Relaxed point defects in Lu8Si8O27 (P1)

Each is one defect in a periodic cell, named by the atoms that it adds and removes. Nearby atoms may have rearranged, and its site needn't be the most stable one. Unless it was free, the lattice is the bulk crystal's, which may come from another functional.

One Si vacancy (Lu24O81Si23), relaxed in r2SCAN:
128
Lattice="3.5563 11.1909 -4.6143 11.9438 0.3957 -4.6326 -21.156 0.4039 -4.5193" pbc="T T T"
O -3.636 10.985 -12.556
O -7.979 11.012 -12.343
O -1.253 8.895 -11.321
Si 3.456 11.178 -11.172
Si -2.741 8.298 -11.059
Si -7.764 11.227 -10.741
O -5.311 7.227 -10.474
O 0.883 10.044 -10.5
O -10.227 9.954 -10.378
O -8.654 4.412 -10.257
O 3.765 9.852 -10.276
O -9.752 6.853 -10.166
O -2.531 6.936 -10.19
O -3.527 9.376 -10.128
O -7.455 9.763 -10.086
Lu -2.742 11.195 -9.266
Lu -4.203 5.859 -9.15
Lu -11.727 6.345 -9.16
Lu 2.028 8.69 -9.21
Lu -5.541 8.958 -9.224
Lu 5.532 9.131 -9.199
Lu -10.232 3.276 -9.072
Lu -6.979 3.634 -9.074
Lu -0.694 6.404 -9.147
Lu -9.078 8.616 -9.078
Lu 8.343 11.212 -9.029
Lu -14.045 11.292 -9.047
O -4.796 10.898 -8.378
O -13.435 5.238 -8.174
O 4.887 5.534 -8.208
O -7.216 7.906 -8.172
O 3.838 7.996 -8.212
O 11.195 8.2 -8.171
O -1.023 10.63 -8.171
O 10.161 10.628 -8.158
O 6.301 10.938 -8.214
O -12.299 2.837 -8.111
O -1.395 2.777 -8.122
O -2.39 5.248 -8.1
O -6.178 5.451 -8.103
O -11.027 8.152 -8.109
O 0.086 8.208 -8.147
O -12.215 10.547 -8.115
O -8.538 2.873 -8.032
O 6.628 7.667 -7.973
O -5.604 2.359 -7.911
O 0.418 4.996 -7.873
O -15.38 7.595 -7.851
O -4.393 7.697 -7.871
O -9.34 10.436 -7.864
O 1.794 10.446 -7.894
O -10.604 5.072 -7.813
Si -13.167 3.916 -7.264
Si -17.995 6.602 -7.257
Si 4.072 6.654 -7.323
Si 10.307 9.242 -7.3
Si -0.73 9.295 -7.257
Si -2.111 3.916 -7.21
Si -6.971 6.588 -7.249
Si -11.854 9.235 -7.224
O -7.072 11.389 -7.167
O 8.812 8.641 -7.112
O 2.63 5.979 -6.984
O 4.014 11.391 -6.989
O -14.599 3.259 -6.875
O -2.175 8.64 -6.894
O -8.423 6.048 -6.765
O -3.55 3.359 -6.652
Si 6.024 2.549 -6.594
Si 12.22 5.369 -6.55
Si 7.383 8.021 -6.586
Si -16.049 2.634 -6.48
Si -4.995 2.645 -6.461
Si 1.195 5.373 -6.499
Si -3.636 8.044 -6.485
Si 2.594 10.773 -6.502
Si -9.864 5.378 -6.413
O 9.653 4.222 -5.937
O -1.297 4.251 -5.855
O 4.815 6.918 -5.925
O -6.189 6.961 -5.882
O -12.451 4.261 -5.847
O -0.011 9.646 -5.85
O -12.447 1.119 -5.662
O 6.23 1.217 -5.654
O -15.859 1.25 -5.654
O 5.122 3.635 -5.749
O 7.648 6.69 -5.685
O 6.578 9.141 -5.75
O -0.858 1.09 -5.627
O -4.778 1.259 -5.613
O -16.868 3.733 -5.619
O -5.921 3.664 -5.578
O 1.469 4.051 -5.579
O 0.441 6.515 -5.606
O -3.382 6.711 -5.583
O -4.409 9.194 -5.614
O 2.843 9.418 -5.624
O -9.631 4.057 -5.487
O -10.685 6.486 -5.535
O -10.099 0.899 -5.279
Lu 5.948 5.533 -4.712
Lu -2.866 0.6 -4.595
Lu 8.245 0.629 -4.566
Lu -11.376 2.869 -4.621
Lu 3.246 3.369 -4.577
Lu -5.066 5.547 -4.642
Lu -1.55 6.014 -4.59
Lu -14.155 0.579 -4.492
Lu -0.183 2.868 -4.533
Lu -7.823 3.428 -4.492
Lu 1.203 8.327 -4.543
Lu 4.686 8.739 -4.53
Si -9.575 0.743 -3.676
O 3.953 5.095 -3.65
O 1.68 2.142 -3.632
O -2.2 2.396 -3.589
O -3.296 4.827 -3.598
O 2.975 7.587 -3.547
O -6.639 1.822 -3.389
O 4.423 1.925 -3.42
O -9.375 2.311 -3.383
O -0.487 4.65 -3.305
Si -3.022 3.492 -2.697
Si 1.984 0.859 -2.557
O 1.688 5.632 -2.39
O -4.473 2.82 -2.293
O -1.794 0.676 -1.005
